Relaxed structures from a DFT study of interstitial H in amorphous In-Zn oxide (In:Zn = 1:2)

They can include metastable forms and reference structures, such as a clean host or a free molecule. Learned potentials proposed many of the starting structures, and made any amorphous part.

A periodic cell (HIn24O84Zn48, charge +1), relaxed in r2SCAN:
157
Lattice="12.5277 0 0 0 12.5277 0 0 0 12.5277" pbc="T T T"
In 5.335 0.958 0.213
Zn 10.284 2.501 0.163
O 10.747 11.742 0.224
O 1.929 6.753 0.33
O 5.456 3.26 0.542
O 9.129 6.587 0.54
Zn 4.579 7.865 0.463
O 6.6 8.474 0.527
O 7.356 1.143 0.81
O 1.304 0.239 0.925
O 11.468 9.024 0.902
O 8.976 3.797 0.985
In 3.125 2.914 1.089
O 8.052 10.87 1.128
Zn 11.985 0.119 1.421
Zn 5.161 5.273 1.419
In 0.96 9.466 1.667
O 3.044 10.336 1.712
H 1.323 1.489 1.809
O 11.137 1.821 1.813
Zn 10.35 10.446 1.833
In 7.16 3.135 1.87
O 0.04 5.25 1.913
O 4.015 1.099 1.964
Zn 12.302 3.368 2.055
Zn 8.799 5.599 2.192
Zn 7.604 9.127 2.164
O 3.569 4.572 2.294
O 4.232 7.339 2.3
Zn 2.633 12.156 2.252
O 1.458 2.338 2.359
O 6.828 5.333 2.404
In 2.163 6.242 2.374
In 7.876 0.046 2.523
O 12.252 10.965 2.564
O 1.784 8.253 3.127
O 9.331 9.384 3.101
Zn 3.675 9.039 3.166
O 8.373 2.103 3.336
O 6.056 12.154 3.276
O 9.721 12.209 3.369
Zn 5.751 6.76 3.471
O 6.614 8.444 3.641
O 5.846 2.962 3.744
O 9.855 5.868 3.733
In 4.743 1.182 3.946
Zn 10.214 7.888 3.859
In 10.389 1.709 3.964
O 11.959 3.225 4.104
Zn 4.215 4.126 4.096
In 12.014 5.459 4.051
O 1.949 12.484 4.118
O 1.633 5.416 4.248
In 1.145 1.931 4.542
O 11.916 7.512 4.558
Zn 9.241 10.77 4.585
In 12.441 11.293 4.566
Zn 5.811 10.902 4.693
O 3.269 2.563 4.918
O 4.26 9.719 4.895
O 4.611 5.866 4.975
Zn 1.047 8.316 4.976
In 7.588 2.942 5.098
O 11.818 0.638 5.219
Zn 7.499 8.699 5.292
O 7.526 4.963 5.617
O 9.209 7.925 5.622
O 1.198 10.122 5.6
O 7.551 10.707 5.624
O 4.655 12.408 5.577
O 9.637 2.687 5.846
Zn 2.634 5.789 5.815
O 10.749 10.549 5.78
In 2.888 11.311 5.754
In 9.336 5.873 5.974
O 11.307 5.245 6.14
Zn 11.509 3.344 6.496
In 5.977 6.011 6.53
O 6.83 1.786 6.607
O 0.843 2.593 6.555
O 1.582 7.258 6.587
Zn 4.72 8.94 6.748
O 6.438 8.039 6.797
Zn 10.207 9.002 6.86
Zn 11.004 12.156 6.901
In 2.901 2.65 7.026
Zn 12.378 6.562 7.121
Zn 5.376 0.57 7.199
O 2.962 4.735 7.425
O 2.378 0.414 7.464
O 3.354 10.06 7.494
Zn 9.25 2.015 7.7
In 7.822 11.347 7.667
O 9.4 0.099 7.814
Zn 6.327 3.066 8.002
Zn 2.385 8.2 8.039
O 4.582 2.125 8.144
O 8.822 6.424 8.084
O 11.45 8.136 8.073
O 0.021 11.713 8.096
O 4.239 7.472 8.227
O 8.804 9.597 8.195
O 11.211 2.428 8.335
O 6.06 4.976 8.274
In 0.52 1.312 8.352
Zn 7.669 8.003 8.428
O 5.932 11.682 8.387
O 12.224 5.342 8.749
In 2.112 11.196 8.718
Zn 4.159 5.548 8.842
Zn 12.083 9.86 8.782
Zn 1.536 4.876 8.93
O 8.04 2.915 8.978
Zn 8.078 4.935 9.167
O 1.833 2.857 9.321
O 1.358 9.241 9.33
In 10.739 6.774 9.569
Zn 11.233 3.786 9.71
Zn 4.78 8.188 9.915
O 2.374 6.343 9.96
In 3.857 2.312 10.078
O 6.671 8.44 10.143
Zn 9.301 9.903 10.087
Zn 5.144 12.027 10.089
O 9.841 4.993 10.198
O 11.074 10.71 10.223
O 4.256 4.287 10.342
Zn 7.797 1.657 10.436
O 3.105 11.801 10.412
O 0.323 0.896 10.555
O 5.885 1.327 10.65
Zn 11.05 0.131 10.681
O 9.473 8.084 10.809
O 8.068 11.266 10.754
O 7.401 5.276 11.039
In 1.546 7.974 11.114
Zn 0.838 2.758 11.157
O 9.535 1.307 11.261
O 12.108 6.925 11.307
O 3.76 8.717 11.43
Zn 5.78 4.449 11.472
Zn 1.866 0.216 11.638
Zn 3.064 5.466 11.622
In 7.63 7.247 11.648
O 11.692 3.605 11.708
O 3.351 1.579 11.927
Zn 11.841 10.247 11.908
Zn 9.182 4.85 11.954
In 6.79 10.226 11.967
O 5.13 11.435 12.042
O 1.24 9.881 12.126
O 4.876 6.091 12.241
Zn 3.298 10.476 12.179
O 1.868 3.987 12.269
Zn 8.861 12.249 12.304
Zn 0.264 5.379 12.461
Zn 10.663 7.598 12.486

A periodic cell (HIn24O84Zn48, charge +1), relaxed in HSE06:
157
Lattice="12.5277 0 0 0 12.5277 0 0 0 12.5277" pbc="T T T"
In 5.333 0.984 0.209
Zn 10.289 2.514 0.164
O 10.755 11.742 0.238
O 1.919 6.737 0.333
O 5.471 3.268 0.537
O 9.119 6.602 0.532
Zn 4.601 7.848 0.469
O 6.623 8.48 0.511
O 7.339 1.143 0.83
O 1.31 0.249 0.917
O 11.467 9.027 0.914
O 8.961 3.8 0.96
In 3.116 2.908 1.093
O 8.047 10.886 1.177
Zn 11.994 0.129 1.42
Zn 5.156 5.235 1.42
In 0.954 9.482 1.667
O 3.028 10.344 1.713
H 1.327 1.486 1.814
O 11.139 1.829 1.818
In 7.166 3.134 1.866
O 0.038 5.246 1.928
Zn 10.364 10.452 1.85
O 4.021 1.112 1.963
Zn 12.318 3.363 2.081
Zn 8.798 5.595 2.181
Zn 7.631 9.113 2.178
O 3.557 4.558 2.295
O 4.218 7.342 2.306
Zn 2.631 12.169 2.251
O 1.466 2.325 2.366
O 6.825 5.319 2.401
In 2.165 6.243 2.368
In 7.866 0.067 2.54
O 12.26 10.975 2.574
O 1.754 8.25 3.107
O 9.354 9.38 3.113
Zn 3.648 9.043 3.162
O 8.384 2.121 3.327
O 6.06 12.179 3.297
O 9.699 12.225 3.384
Zn 5.742 6.757 3.456
O 6.627 8.424 3.633
O 5.854 2.946 3.738
O 9.874 5.875 3.713
In 4.739 1.188 3.947
Zn 10.231 7.882 3.88
In 10.394 1.704 3.962
O 11.974 3.212 4.118
Zn 4.226 4.113 4.09
In 12.022 5.458 4.057
O 1.957 12.489 4.126
O 1.633 5.449 4.241
In 1.151 1.914 4.55
O 11.909 7.487 4.644
Zn 9.25 10.77 4.589
In 12.443 11.297 4.569
Zn 5.799 10.916 4.697
O 3.269 2.561 4.927
O 4.258 9.717 4.891
O 4.626 5.846 4.98
Zn 1.053 8.308 4.974
In 7.597 2.925 5.088
O 11.822 0.63 5.205
Zn 7.488 8.693 5.293
O 7.564 4.94 5.59
O 9.198 7.916 5.623
O 1.209 10.128 5.561
O 7.546 10.697 5.617
O 4.635 12.416 5.572
O 9.637 2.649 5.832
Zn 2.639 5.797 5.815
O 10.758 10.546 5.782
In 2.889 11.304 5.755
In 9.349 5.873 5.958
O 11.297 5.218 6.13
Zn 11.514 3.318 6.477
In 6.027 5.981 6.49
O 6.8 1.801 6.581
O 0.856 2.564 6.556
O 1.585 7.257 6.595
Zn 4.685 8.904 6.74
O 6.414 8.007 6.774
Zn 10.192 8.996 6.862
Zn 11.009 12.146 6.908
In 2.899 2.648 7.026
Zn 12.35 6.582 7.085
Zn 5.361 0.575 7.195
O 2.945 4.723 7.419
O 2.379 0.411 7.491
O 3.341 10.069 7.486
In 7.815 11.338 7.642
Zn 9.262 2.003 7.695
O 9.384 0.085 7.793
Zn 6.322 3.056 7.997
O 8.806 6.405 8.046
O 11.436 8.143 8.084
Zn 2.367 8.185 8.069
O 0.027 11.72 8.11
O 4.564 2.127 8.155
O 6.049 4.967 8.23
O 4.221 7.489 8.246
O 8.781 9.6 8.188
O 11.225 2.418 8.33
In 0.535 1.312 8.363
Zn 7.66 7.985 8.401
O 5.958 11.713 8.394
O 12.218 5.361 8.734
In 2.121 11.192 8.722
Zn 4.165 5.551 8.804
Zn 12.089 9.864 8.807
Zn 1.53 4.892 8.918
O 8.042 2.911 8.964
Zn 8.083 4.937 9.156
O 1.829 2.864 9.329
O 1.36 9.25 9.35
In 10.763 6.777 9.578
Zn 11.229 3.803 9.689
Zn 4.791 8.194 9.929
O 2.356 6.354 9.965
In 3.85 2.346 10.08
O 6.681 8.4 10.113
Zn 9.281 9.901 10.079
Zn 5.151 12.046 10.098
O 9.842 5.012 10.188
O 11.059 10.71 10.233
O 4.265 4.307 10.322
Zn 7.801 1.665 10.431
O 3.103 11.779 10.422
O 0.324 0.901 10.553
Zn 11.053 0.131 10.679
O 5.884 1.345 10.657
O 9.492 8.082 10.797
O 8.06 11.237 10.809
O 7.397 5.308 11.021
In 1.547 7.967 11.131
Zn 0.833 2.767 11.156
O 9.53 1.3 11.27
O 12.111 6.929 11.314
O 3.766 8.709 11.448
Zn 5.781 4.474 11.464
Zn 1.872 0.233 11.626
Zn 3.059 5.466 11.612
In 7.652 7.275 11.62
O 11.69 3.613 11.694
O 3.36 1.594 11.916
Zn 9.163 4.878 11.942
Zn 11.834 10.245 11.916
O 1.23 9.859 12.136
In 6.783 10.271 12.055
O 5.13 11.46 12.057
Zn 3.296 10.466 12.176
O 1.877 3.976 12.277
O 4.86 6.074 12.26
Zn 8.877 12.244 12.319
Zn 0.271 5.376 12.473
Zn 10.666 7.605 12.487

A periodic cell (HIn24O84Zn48, charge -1), relaxed in r2SCAN:
157
Lattice="12.5277 0 0 0 12.5277 0 0 0 12.5277" pbc="T T T"
Zn 10.27 2.484 0.059
In 5.309 1.015 0.173
O 2.026 6.727 0.319
O 5.457 3.293 0.472
O 9.133 6.593 0.535
Zn 4.554 7.87 0.457
O 6.603 8.488 0.536
O 10.794 11.761 0.585
O 7.316 1.172 0.805
O 1.227 12.32 0.803
O 8.938 3.811 0.93
O 11.513 9.008 0.933
In 3 2.886 1.065
O 7.979 10.89 1.167
Zn 5.153 5.255 1.348
O 11.088 1.956 1.696
In 1.019 9.486 1.717
O 3.101 10.297 1.721
Zn 12.157 0.273 1.759
In 7.13 3.131 1.839
O 4.04 1.127 1.862
O 0.043 5.329 1.883
Zn 12.34 3.411 2.008
Zn 10.498 10.411 2.005
Zn 2.619 12.206 2.131
O 3.587 4.565 2.248
Zn 8.801 5.572 2.166
Zn 7.623 9.165 2.186
O 1.435 2.422 2.278
O 4.256 7.337 2.289
O 6.81 5.313 2.384
In 2.178 6.23 2.372
In 7.854 0.072 2.504
O 12.299 10.726 2.814
O 1.825 8.222 3.175
Zn 3.716 9.044 3.172
O 9.323 9.432 3.181
O 8.38 2.158 3.275
O 6.059 12.149 3.325
Zn 5.77 6.747 3.426
O 9.616 12.268 3.54
O 6.662 8.408 3.643
O 9.841 5.934 3.709
O 12.238 0.695 3.845
In 10.414 1.797 3.803
O 5.84 2.848 3.752
In 4.585 1.085 3.931
Zn 10.222 7.931 3.913
Zn 4.304 4.111 4.03
In 12.008 5.51 4.031
O 2.536 0.112 4.05
O 11.889 3.367 4.101
O 1.623 5.404 4.233
In 1.285 2.046 4.302
O 11.906 7.538 4.689
Zn 9.143 10.809 4.676
In 12.243 11.388 4.748
Zn 5.843 10.948 4.784
O 3.324 2.661 4.935
O 4.635 5.856 4.941
O 4.303 9.708 4.909
Zn 1.037 8.435 4.979
In 7.581 2.807 5.09
Zn 7.477 8.699 5.318
O 7.553 4.844 5.604
O 1.173 10.266 5.603
O 9.184 7.91 5.652
In 2.942 11.339 5.739
O 4.757 12.406 5.685
O 9.664 2.52 5.806
Zn 2.637 5.805 5.773
O 7.528 10.686 5.792
In 9.322 5.847 5.944
O 10.629 10.555 5.918
O 11.278 5.227 6.145
H 11.776 0.48 6.236
Zn 11.513 3.291 6.332
O 0.831 2.494 6.387
In 6.018 5.946 6.477
O 1.586 7.289 6.553
O 7.016 1.7 6.736
Zn 4.701 8.888 6.737
O 6.427 7.977 6.792
Zn 10.179 8.935 6.926
In 2.86 2.652 6.994
Zn 12.367 6.577 7.059
Zn 10.943 12.03 7.197
Zn 5.458 0.567 7.273
O 2.327 0.365 7.442
O 2.948 4.748 7.386
O 3.346 10.027 7.476
Zn 9.242 1.948 7.688
In 7.833 11.304 7.855
Zn 6.359 3.03 8.049
O 8.795 6.379 8.037
O 4.578 2.135 8.098
Zn 2.382 8.12 8.076
O 11.455 8.121 8.12
In 0.488 1.264 8.22
O 6.061 4.939 8.237
O 4.246 7.455 8.229
O 9.433 0.043 8.258
O 11.208 2.429 8.279
O 8.812 9.54 8.279
O 0.009 11.59 8.35
Zn 7.652 7.939 8.43
O 5.928 11.659 8.48
O 12.244 5.358 8.718
In 2.093 11.127 8.702
Zn 4.172 5.531 8.793
Zn 1.546 4.881 8.902
O 8.063 2.886 9.029
Zn 12.068 9.765 9.01
Zn 8.098 4.907 9.148
O 1.829 2.847 9.196
O 1.377 9.165 9.36
Zn 11.245 3.781 9.636
In 10.781 6.742 9.591
O 2.382 6.344 9.932
Zn 4.787 8.165 9.922
In 3.814 2.313 10.031
O 6.678 8.383 10.116
Zn 5.043 12.014 10.119
O 9.851 4.977 10.159
Zn 9.3 9.823 10.185
Zn 10.943 0.163 10.268
O 4.265 4.279 10.299
O 11.034 10.697 10.402
O 3.054 11.78 10.393
O 0.256 0.935 10.452
Zn 7.79 1.585 10.464
O 5.85 1.329 10.615
O 9.486 8.01 10.817
O 8.085 11.209 10.819
O 7.418 5.285 10.999
Zn 0.806 2.748 11.076
In 1.549 7.94 11.146
O 9.536 1.212 11.232
O 12.121 6.894 11.325
Zn 5.804 4.443 11.413
O 3.788 8.738 11.422
Zn 1.756 0.216 11.579
O 11.675 3.619 11.629
Zn 3.1 5.461 11.588
In 7.607 7.245 11.664
O 3.252 1.579 11.859
Zn 9.203 4.868 11.922
O 1.259 9.799 12.137
In 6.736 10.286 12.051
Zn 11.93 10.484 12.109
O 5.072 11.468 12.058
O 1.844 4.005 12.153
O 4.932 6.122 12.178
Zn 3.239 10.478 12.193
Zn 9.068 12.103 12.325
Zn 0.27 5.345 12.431
Zn 10.683 7.629 12.506

A periodic cell (HIn24O84Zn48, charge -1), relaxed in HSE06:
157
Lattice="12.5277 0 0 0 12.5277 0 0 0 12.5277" pbc="T T T"
Zn 10.669 7.672 0.035
Zn 10.276 2.52 0.053
In 5.318 1.053 0.166
O 2.042 6.694 0.342
O 5.51 3.299 0.447
O 9.136 6.592 0.485
Zn 4.622 7.848 0.489
O 6.647 8.487 0.507
O 10.801 11.801 0.565
O 7.326 1.137 0.81
O 8.929 3.831 0.84
O 1.249 12.356 0.805
O 11.504 9.039 0.984
In 2.983 2.884 1.081
Zn 5.161 5.216 1.348
O 7.996 10.887 1.252
O 11.102 1.984 1.687
O 3.092 10.312 1.739
Zn 12.176 0.298 1.757
O 4.048 1.15 1.85
In 7.164 3.131 1.806
In 1.012 9.536 1.764
O 0.071 5.334 1.923
Zn 10.489 10.481 2.025
Zn 12.357 3.417 2.056
Zn 8.807 5.577 2.121
Zn 2.634 12.227 2.135
Zn 7.67 9.125 2.208
O 1.447 2.425 2.309
O 3.601 4.543 2.265
O 4.257 7.324 2.319
O 6.828 5.292 2.357
In 2.218 6.236 2.393
In 7.822 0.083 2.546
O 12.295 10.77 2.835
O 8.396 2.16 3.239
O 1.794 8.225 3.173
Zn 3.696 9.041 3.171
O 9.371 9.419 3.192
O 6.028 12.146 3.314
Zn 5.766 6.704 3.471
O 9.603 12.274 3.53
O 9.908 5.97 3.634
O 6.69 8.353 3.625
O 5.853 2.808 3.717
In 10.418 1.794 3.786
O 12.233 0.713 3.855
In 4.579 1.091 3.922
Zn 10.29 7.947 3.947
O 2.535 0.128 4.057
O 11.89 3.378 4.109
Zn 4.361 4.105 4.059
In 12.051 5.511 4.05
In 1.3 2.027 4.318
O 1.654 5.457 4.254
Zn 9.172 10.798 4.666
O 11.931 7.507 4.829
Zn 5.803 10.934 4.766
In 12.252 11.415 4.774
O 3.337 2.66 4.946
O 4.269 9.705 4.894
O 4.724 5.814 5.023
Zn 1.084 8.431 5.025
In 7.575 2.755 5.058
Zn 7.457 8.684 5.315
O 7.58 4.8 5.385
O 9.179 7.893 5.639
O 1.187 10.284 5.579
O 7.521 10.676 5.728
In 2.947 11.348 5.739
O 4.747 12.416 5.662
O 9.662 2.472 5.768
Zn 2.709 5.819 5.79
In 9.311 5.813 5.802
O 10.643 10.54 5.921
O 11.23 5.199 6.144
H 11.832 0.425 6.253
Zn 11.511 3.262 6.303
O 0.837 2.478 6.38
In 6.254 5.939 6.504
O 1.617 7.272 6.604
O 6.987 1.659 6.685
O 6.32 8.022 6.739
Zn 4.57 8.84 6.758
Zn 10.145 8.926 6.929
In 2.857 2.621 6.99
Zn 12.314 6.62 6.978
Zn 10.954 11.989 7.237
Zn 5.413 0.528 7.276
O 2.898 4.71 7.395
O 2.308 0.386 7.473
O 3.423 10.164 7.471
Zn 9.252 1.917 7.654
O 8.289 6.263 7.711
In 7.808 11.294 7.753
Zn 6.353 2.934 8.028
O 4.541 2.09 8.124
O 5.968 4.802 8.149
O 11.421 8.128 8.143
O 9.377 0.016 8.161
In 0.489 1.258 8.237
O 11.218 2.424 8.252
O 4.224 7.438 8.307
Zn 2.289 7.821 8.312
O 8.764 9.538 8.262
Zn 7.558 7.977 8.362
O 0.04 11.583 8.376
O 5.977 11.693 8.508
O 12.254 5.406 8.699
Zn 4.204 5.475 8.707
In 2.116 11.098 8.705
Zn 1.532 4.854 8.883
O 8.078 2.869 8.994
Zn 12.092 9.772 9.03
Zn 8.035 4.905 9.087
O 1.803 2.85 9.225
O 1.386 9.149 9.407
Zn 11.187 3.838 9.548
In 10.974 6.799 9.712
O 2.279 6.388 9.935
In 3.796 2.348 10.036
O 9.817 5.117 10.011
Zn 4.795 8.168 9.974
O 6.684 8.355 10.087
Zn 5.052 12.029 10.133
Zn 9.272 9.856 10.16
O 4.23 4.312 10.295
Zn 11.009 0.15 10.447
Zn 7.803 1.568 10.426
O 11.034 10.692 10.413
O 3.057 11.755 10.41
O 0.268 0.955 10.482
O 5.855 1.347 10.619
O 9.543 8.041 10.803
O 7.408 5.322 10.946
O 8.088 11.196 10.912
Zn 0.753 2.791 11.068
O 9.541 1.222 11.238
In 1.588 7.98 11.243
Zn 5.798 4.478 11.393
O 12.162 6.937 11.435
O 11.61 3.688 11.55
O 3.79 8.732 11.48
Zn 1.786 0.239 11.578
Zn 3.084 5.467 11.566
In 7.659 7.282 11.603
Zn 9.205 4.9 11.822
O 3.272 1.609 11.858
Zn 11.902 10.457 12.131
O 5.082 11.496 12.081
O 1.825 3.994 12.172
O 4.907 6.105 12.194
O 1.248 9.813 12.195
In 6.743 10.345 12.167
Zn 3.251 10.489 12.219
Zn 9.034 12.16 12.381
Zn 0.314 5.364 12.488

A periodic cell (In24O84Zn48), relaxed in r2SCAN:
156
Lattice="12.5277 0 0 0 12.5277 0 0 0 12.5277" pbc="T T T"
Zn 10.303 2.535 0.143
In 5.343 1.043 0.191
O 10.81 11.861 0.239
O 1.977 6.662 0.294
O 5.594 3.267 0.466
O 9.148 6.624 0.543
Zn 4.606 7.833 0.471
O 6.628 8.493 0.538
O 1.318 12.332 0.728
O 7.395 1.089 0.795
O 11.444 9.115 0.946
O 8.998 3.831 0.97
In 2.884 2.804 1.143
O 8.113 10.868 1.2
Zn 5.143 5.133 1.367
Zn 12.166 0.275 1.453
In 0.971 9.622 1.692
O 3.08 10.335 1.716
O 11.107 1.847 1.79
O 4.046 1.144 1.888
In 7.201 3.113 1.853
O 0.028 5.257 1.896
Zn 10.372 10.572 1.885
Zn 12.35 3.357 2.091
Zn 2.623 12.237 2.145
O 3.541 4.501 2.249
Zn 8.786 5.609 2.176
Zn 7.685 9.099 2.183
In 2.17 6.24 2.343
O 4.212 7.325 2.298
O 1.349 2.218 2.381
O 6.814 5.293 2.386
In 7.835 0.046 2.567
O 12.255 11.068 2.638
O 1.741 8.261 3.071
Zn 3.656 9.038 3.135
O 9.382 9.421 3.155
O 8.386 2.09 3.308
O 6 12.127 3.26
Zn 5.745 6.72 3.401
O 9.681 12.197 3.441
O 6.67 8.364 3.606
O 5.839 2.851 3.729
O 9.844 5.915 3.714
In 10.418 1.718 3.91
Zn 10.23 7.905 3.885
In 4.58 1.099 3.951
Zn 4.279 4.091 4.035
In 12.002 5.483 4.036
O 2.44 0.094 4.067
O 11.903 3.314 4.126
O 1.62 5.475 4.224
In 1.213 1.938 4.449
Zn 9.171 10.768 4.642
O 11.898 7.52 4.681
Zn 5.8 10.897 4.696
In 12.238 11.263 4.675
O 12.01 0.724 4.932
O 3.304 2.636 4.95
O 4.62 5.839 4.934
Zn 1.077 8.317 4.932
O 4.28 9.668 4.869
In 7.558 2.861 5.08
Zn 7.47 8.657 5.28
O 1.201 10.17 5.459
O 7.536 4.893 5.601
O 9.19 7.913 5.632
O 4.742 12.365 5.646
O 7.506 10.659 5.668
In 2.921 11.302 5.695
O 9.624 2.606 5.809
Zn 2.647 5.788 5.778
In 9.325 5.849 5.95
O 10.642 10.59 5.925
O 11.282 5.224 6.142
Zn 11.514 3.295 6.369
O 0.86 2.577 6.501
In 5.987 5.965 6.479
O 1.587 7.265 6.56
O 6.901 1.757 6.678
Zn 4.701 8.891 6.718
O 6.428 7.994 6.785
Zn 10.167 8.92 6.916
In 2.893 2.686 7.022
Zn 12.365 6.564 7.066
Zn 5.387 0.587 7.244
O 2.973 4.773 7.408
O 3.315 10.02 7.414
Zn 10.829 11.855 7.398
O 2.374 0.397 7.461
Zn 9.217 1.996 7.654
In 7.716 11.276 7.713
O 9.245 0.082 7.985
Zn 6.343 3.082 8.012
Zn 2.382 8.157 8.042
O 4.585 2.156 8.127
O 8.836 6.417 8.053
O 11.468 8.128 8.095
O 0.051 11.647 8.086
O 4.242 7.497 8.242
O 8.794 9.587 8.237
In 0.52 1.297 8.268
O 11.202 2.394 8.264
O 6.065 4.99 8.254
Zn 7.66 7.959 8.421
O 5.854 11.646 8.428
O 12.236 5.351 8.731
In 2.159 11.167 8.681
Zn 4.173 5.574 8.83
Zn 1.543 4.89 8.904
Zn 12.13 9.786 8.903
O 8.061 2.941 8.976
Zn 8.11 4.947 9.15
O 1.848 2.868 9.259
O 1.408 9.219 9.344
Zn 11.223 3.762 9.633
In 10.785 6.763 9.597
Zn 4.801 8.204 9.93
O 2.392 6.329 9.95
In 3.86 2.336 10.062
O 6.693 8.404 10.105
Zn 9.292 9.916 10.138
Zn 5.133 12.019 10.14
O 9.867 4.989 10.179
O 11.08 10.728 10.243
O 4.29 4.301 10.322
Zn 7.813 1.654 10.407
O 3.134 11.744 10.384
O 0.333 0.903 10.469
O 5.892 1.337 10.62
Zn 11.079 0.166 10.776
O 9.516 8.094 10.813
O 8.073 11.265 10.833
O 7.445 5.328 11.007
Zn 0.832 2.754 11.079
In 1.579 7.927 11.139
O 9.538 1.344 11.246
O 12.114 6.919 11.342
Zn 5.84 4.471 11.42
Zn 1.882 0.211 11.526
O 3.798 8.716 11.453
O 11.691 3.593 11.64
Zn 3.096 5.418 11.619
In 7.658 7.292 11.641
O 3.318 1.589 11.886
Zn 9.206 4.887 11.94
Zn 11.88 10.329 11.959
O 1.24 9.776 12.115
In 6.788 10.308 12.1
O 5.117 11.482 12.089
O 1.843 3.957 12.221
O 4.914 6.074 12.24
Zn 3.277 10.467 12.205
Zn 0.261 5.337 12.447
Zn 8.886 12.313 12.351
Zn 10.695 7.663 12.52

A periodic cell (HIn24O84Zn48, charge +1), relaxed in r2SCAN:
157
Lattice="12.5277 0 0 0 12.5277 0 0 0 12.5277" pbc="T T T"
In 5.397 1.055 0.148
Zn 10.303 2.481 0.154
O 1.924 6.649 0.313
O 10.822 11.796 0.283
O 5.658 3.257 0.455
O 9.131 6.623 0.549
Zn 4.584 7.8 0.469
O 6.579 8.495 0.527
O 1.445 0.169 0.756
O 7.439 1.097 0.792
O 9.046 3.821 0.982
O 11.481 9.056 0.98
O 8.054 10.878 1.148
In 2.798 2.662 1.159
Zn 12.199 0.218 1.41
Zn 5.097 5.044 1.371
In 0.987 9.455 1.721
O 3.105 10.188 1.667
O 11.128 1.783 1.812
In 7.258 3.087 1.839
O 4.113 1.113 1.865
O 0.07 5.195 1.921
Zn 10.415 10.551 1.892
Zn 2.855 12.072 1.922
Zn 12.295 3.29 2.052
Zn 8.724 5.63 2.165
Zn 7.613 9.153 2.164
O 3.501 4.403 2.291
O 4.21 7.255 2.301
O 6.781 5.274 2.384
In 2.181 6.152 2.351
In 7.891 0.037 2.548
O 1.38 2.257 2.631
O 12.365 11.056 2.597
O 1.801 8.145 3.131
O 9.321 9.463 3.108
Zn 3.701 8.96 3.182
O 8.431 2.072 3.34
O 6.062 12.146 3.292
Zn 5.786 6.721 3.37
O 9.751 12.175 3.419
O 6.624 8.407 3.612
H 1.927 0.709 3.684
O 5.899 2.857 3.701
O 9.74 5.959 3.717
In 4.654 1.128 3.918
Zn 10.133 7.953 3.872
O 2.553 12.509 3.868
In 10.441 1.695 4.009
Zn 4.441 4.133 4.041
In 11.849 5.573 3.956
O 11.771 3.401 4.096
O 1.562 5.265 4.312
O 11.894 7.601 4.442
In 1.348 3.136 4.488
Zn 9.149 10.77 4.634
In 12.184 11.311 4.614
Zn 5.798 10.921 4.723
Zn 1.018 8.382 4.946
O 4.262 9.712 4.887
O 3.409 2.692 4.987
O 4.581 5.877 4.95
In 7.583 2.911 5.081
Zn 7.436 8.685 5.293
O 11.671 0.61 5.401
O 1.194 10.246 5.375
O 7.465 4.945 5.587
O 9.158 7.93 5.635
O 4.686 12.417 5.625
O 7.505 10.686 5.687
In 2.901 11.333 5.729
Zn 2.683 5.842 5.819
O 9.602 2.728 5.864
O 10.639 10.515 5.864
In 9.263 5.873 5.977
O 11.258 5.324 6.1
O 0.85 2.788 6.506
Zn 11.441 3.406 6.487
In 5.937 6.007 6.52
O 1.556 7.285 6.52
O 6.922 1.787 6.669
Zn 4.684 8.944 6.749
O 6.4 8.031 6.806
Zn 10.149 8.945 6.92
Zn 10.893 12.147 6.993
In 2.907 2.619 7.063
Zn 12.372 6.553 7.116
Zn 5.46 0.572 7.21
O 2.305 0.425 7.387
O 2.973 4.744 7.41
O 3.257 10.04 7.43
Zn 9.166 2.002 7.665
In 7.796 11.298 7.742
O 9.331 0.096 7.963
Zn 6.333 3.093 8.022
Zn 2.338 8.183 8.034
O 4.611 2.104 8.135
O 8.803 6.422 8.071
O 11.45 8.117 8.086
O 12.516 11.663 8.09
In 0.474 1.312 8.222
O 4.191 7.489 8.216
O 11.195 2.427 8.284
O 6.04 4.997 8.274
O 8.791 9.566 8.255
Zn 7.636 7.977 8.436
O 5.886 11.62 8.384
O 12.217 5.33 8.724
In 2.051 11.183 8.67
Zn 4.131 5.562 8.847
Zn 12.056 9.831 8.838
Zn 1.527 4.845 8.887
O 8.044 2.947 9.002
O 1.853 2.831 9.249
Zn 8.091 4.949 9.171
O 1.34 9.208 9.342
In 10.764 6.769 9.597
Zn 11.211 3.76 9.682
Zn 4.78 8.173 9.906
O 2.358 6.285 9.963
In 3.884 2.328 10.058
O 6.661 8.423 10.125
Zn 9.296 9.905 10.141
Zn 5.131 12.013 10.085
O 9.858 4.995 10.193
O 4.274 4.291 10.33
O 11.079 10.697 10.277
O 3.12 11.728 10.328
O 0.329 0.886 10.44
Zn 7.844 1.625 10.409
O 5.926 1.306 10.59
Zn 11.067 0.127 10.652
O 9.503 8.09 10.83
O 8.069 11.268 10.795
O 7.435 5.341 11.025
Zn 0.822 2.722 11.075
In 1.552 7.918 11.127
O 9.573 1.298 11.24
O 12.098 6.907 11.341
Zn 5.829 4.479 11.417
O 3.756 8.651 11.426
Zn 1.904 0.206 11.474
Zn 3.056 5.377 11.635
O 11.691 3.58 11.669
In 7.646 7.299 11.653
O 3.376 1.573 11.87
Zn 9.197 4.882 11.952
In 6.76 10.29 12.032
Zn 11.88 10.29 11.974
O 5.088 11.471 12.047
O 1.248 9.806 12.15
Zn 3.28 10.419 12.11
O 1.823 3.895 12.266
O 4.855 6.026 12.272
Zn 8.919 12.254 12.332
Zn 0.248 5.322 12.447
Zn 10.681 7.648 12.523
